Relaxed surfaces of RbZr2Ir3As2Pd2Al2 (P-3m1)

Miller indices refer to the conventional cell with roughly a = 4.3 Å, c = 14.2 Å. A slab's termination, or an adsorbate's site, needn't be the most stable one. Unless it was free, the lattice is the bulk crystal's, which may come from another functional.

A (0001) slab (4 Al, 4 As, 6 Ir, 4 Pd, 2 Rb and 4 Zr atoms), relaxed in r2SCAN:
24
Lattice="4.3124 0 0 0 7.4693 0 0 0 30.0336" pbc="T T F"
Rb 0 0.025 8.232
Pd 2.156 1.236 10.51
Pd 0 4.984 10.481
As 0 2.499 10.772
As 2.156 6.21 10.771
Zr 2.156 3.736 12.131
Zr 0 7.463 12.159
Ir 0 2.49 13.382
Ir 2.156 6.226 13.387
Al 2.156 1.248 14.079
Al 0 4.977 14.079
Ir 0 0.003 15.02
Ir 2.156 3.732 15.014
Al 0 2.487 15.954
Al 2.156 6.227 15.954
Ir 0 4.978 16.647
Ir 2.156 1.244 16.652
Zr 2.156 3.741 17.874
Zr 0 7.467 17.902
As 2.156 1.236 19.261
As 0 4.993 19.262
Pd 0 2.499 19.524
Pd 2.156 6.219 19.552
Rb 2.156 3.71 21.802

A (0001) slab (2 Al, 2 As, 3 Ir, 2 Pd, 1 Rb and 2 Zr atoms), relaxed in r2SCAN with the first 5 atoms held:
12
Lattice="4.3124 0 0 -2.1562 3.7346 0 0 0 27.4706" pbc="T T F"
Al 2.156 1.245 11.519
Ir 0 0 12.454
Al 0 2.49 13.388
Ir 2.156 1.245 14.09
Zr 0 0 15.32
Pd 2.156 1.245 7.892
As 0 2.49 8.206
Zr 0 0 9.558
Ir 0 2.49 10.827
As 2.156 1.245 16.704
Pd 0 2.49 16.991
Rb 0 0 19.356
